Relaxed point defects in Ta2C3W (P63mc)

Each is one defect in a periodic cell, named by the atoms that it adds and removes. Nearby atoms may have rearranged, and its site needn't be the most stable one. Unless it was free, the lattice is the bulk crystal's, which may come from another functional.

Cu in place of one Ta atom (C54CuTa35W18), relaxed in PBEsol:
108
Lattice="-9.1212 0 0 4.5606 -7.8992 0 0 0 16.094" pbc="T T T"
Ta -4.561 -2.633 0.001
Cu 0 0 0.126
C -1.524 -6.146 1.243
C 1.524 -6.146 1.243
C -6.086 -3.514 1.243
C -3.035 -3.514 1.243
C 0 -3.506 1.243
C -4.561 -0.871 1.243
C -4.561 -6.13 1.264
C -7.589 -0.884 1.264
C -1.532 -0.884 1.264
Ta -3.046 -7.025 2.566
Ta 0 -7.018 2.564
Ta 3.046 -7.025 2.566
Ta -4.561 -4.367 2.586
Ta -1.517 -4.39 2.564
Ta 1.517 -4.39 2.564
Ta -6.063 -1.766 2.586
Ta -3.059 -1.766 2.586
Ta 0 -1.749 2.566
C -4.561 -6.14 4.062
C -1.524 -6.146 4.062
C 1.524 -6.146 4.062
C -6.079 -3.51 4.068
C -3.042 -3.51 4.068
C 0 -3.507 4.062
C -7.598 -0.879 4.062
C -4.561 -0.88 4.068
C -1.523 -0.879 4.062
W -3.042 -7.022 5.407
W 0 -7.021 5.404
W 3.042 -7.022 5.407
W -4.561 -4.389 5.415
W -1.519 -4.389 5.404
W 1.519 -4.389 5.404
W -6.082 -1.755 5.415
W -3.04 -1.755 5.415
W 0 -1.754 5.407
C -4.561 -6.144 6.689
C -1.521 -6.144 6.687
C 1.521 -6.144 6.687
C -6.081 -3.511 6.69
C -3.04 -3.511 6.69
C 0 -3.509 6.687
C -7.601 -0.878 6.689
C -4.561 -0.877 6.69
C -1.52 -0.878 6.689
Ta -3.041 -5.266 8.045
Ta 0 -5.266 8.04
Ta 3.041 -5.266 8.045
Ta -4.561 -2.633 8.046
Ta -1.52 -2.633 8.045
Ta 1.52 -2.633 8.045
Ta -6.081 0 8.045
Ta -3.04 0 8.045
Ta 0 0 8.042
C -3.041 -7.022 9.3
C 0 -7.021 9.298
C 3.041 -7.022 9.3
C -4.561 -4.389 9.301
C -1.52 -4.389 9.298
C 1.52 -4.389 9.298
C -6.081 -1.755 9.301
C -3.04 -1.755 9.301
C 0 -1.755 9.3
Ta -4.561 -6.147 10.619
Ta -1.52 -6.144 10.611
Ta 1.52 -6.144 10.611
Ta -6.08 -3.51 10.619
Ta -3.041 -3.51 10.619
Ta 0 -3.511 10.611
Ta -7.603 -0.876 10.619
Ta -4.561 -0.879 10.619
Ta -1.518 -0.876 10.619
C -3.039 -7.021 12.112
C 0 -7.024 12.102
C 3.039 -7.021 12.112
C -4.561 -4.392 12.112
C -1.522 -4.387 12.102
C 1.522 -4.387 12.102
C -6.084 -1.754 12.112
C -3.037 -1.754 12.112
C 0 -1.757 12.112
W -1.512 -6.139 13.436
W 1.512 -6.139 13.436
W 0 -3.52 13.436
W -4.561 -6.148 13.465
W -6.082 -3.511 13.452
W -3.039 -3.511 13.452
W -7.604 -0.876 13.465
W -4.561 -0.876 13.452
W -1.517 -0.876 13.465
C -3.039 -7.021 14.716
C 0 -7.023 14.727
C 3.039 -7.021 14.716
C -4.561 -4.392 14.731
C -1.521 -4.388 14.727
C 1.521 -4.388 14.727
C -6.084 -1.754 14.731
C -3.037 -1.754 14.731
C 0 -1.757 14.716
Ta -6.053 -5.311 16.074
Ta -3.068 -5.311 16.074
Ta 0 -5.266 16.05
Ta -7.626 -2.587 16.074
Ta -1.495 -2.587 16.074
Ta -6.133 -0.002 16.074
Ta -2.988 -0.002 16.074

Cu in place of one W atom (C54CuTa36W17), relaxed in PBEsol:
108
Lattice="-9.1212 0 0 4.5606 -7.8992 0 0 0 16.094" pbc="T T T"
Ta 1.522 -7.891 0.004
Ta -6.077 -5.265 0.001
Ta -3.038 -5.263 0.001
Ta 0 -5.265 0.001
Ta -7.599 -2.631 0.002
Ta -4.564 -2.634 0.002
Ta -1.513 -2.634 0.002
Ta -6.077 0 0
Ta 0 0 0
C -3.039 -3.508 1.245
C -4.559 -0.876 1.247
C -1.518 -0.877 1.247
C -4.556 -6.145 1.266
C -1.522 -6.145 1.267
C 1.522 -6.141 1.255
C -6.079 -3.509 1.255
C 0.002 -3.509 1.255
C -7.599 -0.871 1.267
Ta -3.039 -7.019 2.625
Ta -0.001 -7.023 2.578
Ta 3.044 -7.023 2.578
Ta -4.555 -4.385 2.575
Ta -1.523 -4.385 2.576
Ta 1.522 -4.387 2.568
Ta -6.078 -1.75 2.579
Ta -3.039 -1.752 2.561
Ta 0 -1.75 2.579
C -4.65 -6.085 4.021
C -1.428 -6.085 4.022
C -7.599 -0.974 4.025
C 1.522 -6.136 4.053
C -6.084 -3.51 4.053
C -3.038 -3.51 4.073
C 0.007 -3.51 4.054
C -4.562 -0.875 4.076
C -1.515 -0.875 4.075
Cu -3.038 -6.889 5.274
W 0.015 -7.011 5.413
W 3.029 -7.011 5.413
W -4.574 -4.38 5.409
W -1.502 -4.38 5.409
W 1.523 -4.387 5.394
W -6.086 -1.764 5.412
W -3.038 -1.754 5.405
W 0.009 -1.764 5.413
C -4.587 -6.131 6.693
C -1.489 -6.13 6.693
C 1.523 -6.148 6.691
C -6.076 -3.51 6.692
C -3.038 -3.511 6.684
C 0 -3.51 6.693
C -7.598 -0.923 6.716
C -4.559 -0.879 6.684
C -1.517 -0.879 6.684
Ta -4.541 -7.897 7.993
Ta -1.534 -7.897 7.993
Ta -3.038 -5.286 7.995
Ta 0.01 -5.264 8.066
Ta 3.036 -5.264 8.066
Ta -4.557 -2.635 8.053
Ta -1.518 -2.635 8.052
Ta 1.523 -2.643 8.07
Ta -3.038 -0.003 8.054
C -3.037 -7.024 9.29
C -0.002 -7.026 9.299
C 3.048 -7.026 9.299
C -4.554 -4.394 9.299
C -1.52 -4.394 9.299
C 1.523 -4.397 9.336
C -6.079 -1.754 9.301
C -3.037 -1.758 9.306
C 0.004 -1.754 9.301
Ta 1.523 -6.151 10.623
Ta -4.555 -6.147 10.613
Ta -1.52 -6.147 10.613
Ta -6.074 -3.511 10.623
Ta -3.037 -3.517 10.609
Ta -0.001 -3.511 10.623
Ta -7.598 -0.877 10.615
Ta -4.562 -0.877 10.609
Ta -1.513 -0.877 10.608
C -3.038 -7.022 12.108
C 0 -7.021 12.114
C 3.046 -7.021 12.114
C -4.558 -4.391 12.114
C -1.517 -4.391 12.114
C 1.523 -4.39 12.118
C -6.08 -1.755 12.114
C -3.038 -1.756 12.109
C 0.004 -1.755 12.113
W -4.556 -6.145 13.453
W -1.519 -6.145 13.453
W 1.523 -6.145 13.457
W -6.079 -3.511 13.457
W -3.038 -3.511 13.451
W 0.003 -3.511 13.457
W -7.599 -0.876 13.453
W -4.559 -0.878 13.451
W -1.517 -0.878 13.451
C -3.038 -7.021 14.741
C 0 -7.022 14.736
C 3.044 -7.022 14.736
C -4.556 -4.389 14.736
C -1.52 -4.389 14.736
C 1.522 -4.388 14.74
C -6.079 -1.752 14.737
C -3.038 -1.754 14.738
C 0.002 -1.752 14.736

Cu in place of one C atom (C53CuTa36W18), relaxed in PBEsol:
108
Lattice="-9.1212 0 0 4.5606 -7.8992 0 0 0 16.094" pbc="T T T"
C -1.497 -6.137 1.228
C 1.502 -6.137 1.229
C -6.095 -3.495 1.228
C -3.023 -3.495 1.228
C -7.594 -0.898 1.228
C -4.559 -0.877 1.231
C -1.523 -0.897 1.229
C -4.559 -6.143 1.3
C 0.002 -3.51 1.256
Ta -2.957 -7.067 2.494
Ta 2.962 -7.067 2.494
Ta -4.559 -4.294 2.494
Ta 0.002 -7.022 2.568
Ta -1.524 -4.391 2.573
Ta 1.528 -4.39 2.573
Ta -6.077 -1.753 2.568
Ta -3.04 -1.753 2.568
Ta 0.002 -1.748 2.573
Cu -4.557 -6.142 4.037
C -1.503 -6.16 4.068
C 1.507 -6.16 4.068
C -6.071 -3.488 4.068
C -3.046 -3.488 4.068
C 0.002 -3.51 4.065
C -7.576 -0.881 4.068
C -4.558 -0.876 4.066
C -1.54 -0.881 4.068
W 0.002 -7.013 5.411
W -1.522 -4.389 5.41
W 1.527 -4.389 5.41
W -6.084 -1.757 5.411
W -3.032 -1.757 5.411
W 0.002 -1.749 5.41
W -2.932 -7.082 5.497
W 2.937 -7.081 5.497
W -4.558 -4.264 5.497
C -4.558 -6.142 6.629
C -1.486 -6.132 6.717
C 1.492 -6.132 6.717
C -6.103 -3.487 6.717
C -3.013 -3.487 6.717
C 0.002 -3.509 6.68
C -7.592 -0.909 6.717
C -4.558 -0.876 6.704
C -1.525 -0.908 6.717
Ta -4.558 -7.881 8.028
Ta -6.064 -5.273 8.028
Ta -3.052 -5.273 8.027
Ta -1.517 -7.898 8.061
Ta 1.523 -7.898 8.062
Ta 0.003 -5.266 8.061
Ta -7.597 -2.631 8.061
Ta -4.558 -2.631 8.061
Ta -1.519 -2.631 8.061
C -3.043 -7.017 9.303
C 0.003 -7.024 9.313
C 3.048 -7.017 9.303
C -4.558 -4.393 9.303
C -1.528 -4.393 9.304
C 1.534 -4.393 9.304
C -6.075 -1.752 9.313
C -3.041 -1.752 9.313
C 0.003 -1.741 9.304
Ta -4.558 -6.142 10.618
Ta -1.519 -6.143 10.621
Ta 1.524 -6.143 10.621
Ta -6.077 -3.51 10.621
Ta -3.039 -3.51 10.621
Ta 0.003 -3.509 10.623
Ta -7.599 -0.875 10.621
Ta -4.558 -0.876 10.627
Ta -1.518 -0.875 10.621
C -3.036 -7.021 12.109
C 0.002 -7.018 12.111
C 3.041 -7.021 12.109
C -4.558 -4.385 12.109
C -1.514 -4.385 12.11
C 1.519 -4.385 12.11
C -6.08 -1.755 12.111
C -3.037 -1.755 12.111
C 0.002 -1.758 12.11
W -4.558 -6.143 13.447
W -1.518 -6.143 13.448
W 1.523 -6.143 13.448
W -6.078 -3.51 13.448
W -3.039 -3.51 13.448
W -7.599 -0.876 13.448
W -4.558 -0.876 13.447
W -1.518 -0.876 13.448
W 0.002 -3.509 13.451
C -3.042 -7.018 14.724
C 0.002 -7.021 14.723
C 3.046 -7.018 14.723
C -4.558 -4.392 14.724
C -1.527 -4.392 14.729
C 1.531 -4.392 14.729
C -6.078 -1.754 14.723
C -3.039 -1.754 14.723
C 0.002 -1.744 14.729
Ta -4.559 -7.879 16.09
Ta -6.062 -5.275 16.09
Ta -3.055 -5.275 16.09
Ta 0.002 -5.265 16.071
Ta -7.6 -2.632 16.07
Ta -4.559 -2.63 16.07
Ta -1.518 -2.632 16.071
Ta -6.077 0 16.07
Ta -3.04 0 16.07
